Relaxed crystal structures

NaGaSe2 (I-42d), relaxed in r2SCANh:
{"group": "I-42d", "cell": {"a": 6.622, "c": 9.603}, "sites": [["Na", "4a", 0, 0, 0], ["Ga", "4b", 0, 0, 0.5], ["Se", "8d", 0.3092, 0.25, 0.125]]}

GaVO4 (P2/c), relaxed in r2SCANh:
{"group": "P2/c", "cell": {"a": 4.426, "b": 5.45, "c": 4.736, "beta": 90.45}, "sites": [["Ga", "2f", 0.5, 0.6783, 0.25], ["V", "2e", 0, 0.1804, 0.25], ["O", "4g", 0.222, 0.8884, 0.4343], ["O", "4g", 0.2605, 0.3777, 0.4058]]}

Ga2AlV3O12 (P-1), relaxed in r2SCAN:
{"group": "P-1", "cell": {"a": 13.301, "b": 5.449, "c": 4.77, "alpha": 90.98, "beta": 90.88, "gamma": 93.87}, "sites": [["Ga", "2i", 0.1697, 0.672, 0.2641], ["Al", "2i", 0.5019, 0.6535, 0.2605], ["Ga", "2i", 0.8326, 0.67, 0.2642], ["V", "2i", -0.013, 0.1766, 0.2473], ["V", "2i", 0.3229, 0.176, 0.2446], ["V", "2i", 0.6484, 0.1746, 0.2509], ["O", "2i", 0.0768, 0.8823, 0.4417], ["O", "2i", 0.4146, 0.867, 0.4378], ["O", "2i", 0.7405, 0.8842, 0.4451], ["O", "2i", 0.2636, 0.8863, 0.0765], ["O", "2i", 0.5902, 0.8815, 0.088], ["O", "2i", 0.9261, 0.8867, 0.0769], ["O", "2i", 0.0887, 0.3765, 0.3994], ["O", "2i", 0.4239, 0.3754, 0.4054], ["O", "2i", 0.7517, 0.3757, 0.3989], ["O", "2i", 0.2486, 0.3773, 0.0872], ["O", "2i", 0.5754, 0.381, 0.0825], ["O", "2i", 0.9122, 0.3769, 0.0875]]}

Ga7Ti2V7O32 (P1), relaxed in r2SCAN:
{"group": "P1", "cell": {"a": 8.947, "b": 5.486, "c": 9.62, "alpha": 90.72, "beta": 90.95, "gamma": 93.37}, "sites": [["Ti", "1a", 0.2607, 0.6758, 0.135], ["Ga", "1a", 0.7534, 0.6705, 0.1321], ["Ga", "1a", 0.2526, 0.67, 0.6308], ["Ga", "1a", 0.7519, 0.6688, 0.6305], ["Ga", "1a", 0.253, 0.3163, 0.3675], ["Ga", "1a", 0.7521, 0.3358, 0.3689], ["Ga", "1a", 0.2473, 0.3347, 0.8725], ["Ga", "1a", 0.749, 0.3298, 0.867], ["Ti", "1a", 0.4888, 0.1819, 0.1237], ["V", "1a", 0.9803, 0.1766, 0.1237], ["V", "1a", 0.4791, 0.1761, 0.6267], ["V", "1a", 0.9832, 0.1774, 0.6243], ["V", "1a", 0.0183, 0.8233, 0.3801], ["V", "1a", 0.5229, 0.8436, 0.378], ["V", "1a", 0.0168, 0.8258, 0.8756], ["V", "1a", 0.5203, 0.8226, 0.8735], ["O", "1a", 0.1155, 0.8741, 0.2214], ["O", "1a", 0.6133, 0.8835, 0.2201], ["O", "1a", 0.1136, 0.8801, 0.7215], ["O", "1a", 0.6139, 0.8804, 0.7195], ["O", "1a", 0.385, 0.1044, 0.2855], ["O", "1a", 0.8852, 0.1177, 0.2784], ["O", "1a", 0.3843, 0.1224, 0.779], ["O", "1a", 0.8857, 0.1181, 0.7772], ["O", "1a", 0.3859, 0.878, 0.034], ["O", "1a", 0.8892, 0.8864, 0.0394], ["O", "1a", 0.3909, 0.8897, 0.5395], ["O", "1a", 0.8915, 0.8868, 0.5388], ["O", "1a", 0.1089, 0.1138, 0.4618], ["O", "1a", 0.6131, 0.1157, 0.4617], ["O", "1a", 0.1061, 0.1127, 0.9608], ["O", "1a", 0.6106, 0.1111, 0.9567], ["O", "1a", 0.1289, 0.3702, 0.2013], ["O", "1a", 0.6383, 0.3896, 0.2046], ["O", "1a", 0.1315, 0.3746, 0.701], ["O", "1a", 0.6312, 0.3747, 0.6988], ["O", "1a", 0.367, 0.6178, 0.2986], ["O", "1a", 0.8721, 0.6286, 0.3022], ["O", "1a", 0.3684, 0.6273, 0.7978], ["O", "1a", 0.8666, 0.6246, 0.7997], ["O", "1a", 0.3593, 0.3888, 0.0431], ["O", "1a", 0.8694, 0.3771, 0.0431], ["O", "1a", 0.3701, 0.3776, 0.5445], ["O", "1a", 0.8703, 0.3778, 0.544], ["O", "1a", 0.1311, 0.6246, 0.4582], ["O", "1a", 0.6311, 0.6325, 0.456], ["O", "1a", 0.1255, 0.6242, 0.9565], ["O", "1a", 0.629, 0.6217, 0.9556]]}

Ga11Ti2V11O48 (P1), relaxed in r2SCAN:
{"group": "P1", "cell": {"a": 8.937, "b": 5.486, "c": 14.411, "alpha": 90.76, "beta": 90.95, "gamma": 93.53}, "sites": [["Ti", "1a", 0.2611, 0.6737, 0.0895], ["Ga", "1a", 0.7529, 0.6701, 0.0879], ["Ga", "1a", 0.2529, 0.669, 0.421], ["Ga", "1a", 0.7497, 0.6723, 0.4219], ["Ga", "1a", 0.2508, 0.6724, 0.7544], ["Ga", "1a", 0.7545, 0.6673, 0.7532], ["Ga", "1a", 0.2537, 0.3166, 0.2454], ["Ga", "1a", 0.752, 0.3366, 0.2461], ["Ga", "1a", 0.2457, 0.334, 0.5802], ["Ga", "1a", 0.7487, 0.3283, 0.579], ["Ga", "1a", 0.2499, 0.33, 0.9133], ["Ga", "1a", 0.7489, 0.3305, 0.9114], ["Ti", "1a", 0.4884, 0.1807, 0.0824], ["V", "1a", 0.9801, 0.1771, 0.0824], ["V", "1a", 0.4796, 0.1751, 0.4188], ["V", "1a", 0.9817, 0.177, 0.416], ["V", "1a", 0.4808, 0.178, 0.7484], ["V", "1a", 0.982, 0.1756, 0.7495], ["V", "1a", 0.0192, 0.8234, 0.2532], ["V", "1a", 0.523, 0.8436, 0.2521], ["V", "1a", 0.0188, 0.8246, 0.584], ["V", "1a", 0.5186, 0.8228, 0.5856], ["V", "1a", 0.0171, 0.8255, 0.9176], ["V", "1a", 0.5208, 0.8233, 0.9143], ["O", "1a", 0.1158, 0.8731, 0.1476], ["O", "1a", 0.6135, 0.8834, 0.1469], ["O", "1a", 0.115, 0.8812, 0.4814], ["O", "1a", 0.6132, 0.8844, 0.4819], ["O", "1a", 0.113, 0.8813, 0.8141], ["O", "1a", 0.6151, 0.8773, 0.812], ["O", "1a", 0.3852, 0.1041, 0.1908], ["O", "1a", 0.8851, 0.118, 0.1857], ["O", "1a", 0.384, 0.1231, 0.5203], ["O", "1a", 0.8863, 0.1186, 0.519], ["O", "1a", 0.386, 0.1178, 0.8512], ["O", "1a", 0.8849, 0.1177, 0.8516], ["O", "1a", 0.3857, 0.877, 0.0227], ["O", "1a", 0.8893, 0.8864, 0.0263], ["O", "1a", 0.3912, 0.889, 0.3607], ["O", "1a", 0.8911, 0.8869, 0.36], ["O", "1a", 0.3903, 0.8878, 0.6916], ["O", "1a", 0.891, 0.887, 0.6919], ["O", "1a", 0.1089, 0.1138, 0.308], ["O", "1a", 0.6134, 0.116, 0.3084], ["O", "1a", 0.1092, 0.1128, 0.6409], ["O", "1a", 0.6092, 0.1128, 0.6408], ["O", "1a", 0.1065, 0.1132, 0.9737], ["O", "1a", 0.6106, 0.1111, 0.9708], ["O", "1a", 0.1294, 0.3694, 0.1344], ["O", "1a", 0.6379, 0.3894, 0.1365], ["O", "1a", 0.1315, 0.3761, 0.4667], ["O", "1a", 0.6317, 0.3763, 0.4671], ["O", "1a", 0.1314, 0.3743, 0.8003], ["O", "1a", 0.6314, 0.3744, 0.7986], ["O", "1a", 0.3673, 0.6176, 0.1993], ["O", "1a", 0.8717, 0.6289, 0.2017], ["O", "1a", 0.3684, 0.6258, 0.5339], ["O", "1a", 0.8685, 0.6251, 0.5336], ["O", "1a", 0.3684, 0.6257, 0.8647], ["O", "1a", 0.867, 0.6235, 0.8665], ["O", "1a", 0.3594, 0.3874, 0.0283], ["O", "1a", 0.8695, 0.3775, 0.0289], ["O", "1a", 0.3709, 0.377, 0.3638], ["O", "1a", 0.87, 0.3778, 0.3631], ["O", "1a", 0.369, 0.3781, 0.6956], ["O", "1a", 0.87, 0.3763, 0.6955], ["O", "1a", 0.1312, 0.6249, 0.3055], ["O", "1a", 0.6308, 0.6334, 0.3048], ["O", "1a", 0.1303, 0.623, 0.6377], ["O", "1a", 0.6307, 0.6219, 0.6372], ["O", "1a", 0.1255, 0.6244, 0.971], ["O", "1a", 0.6288, 0.6224, 0.97]]}
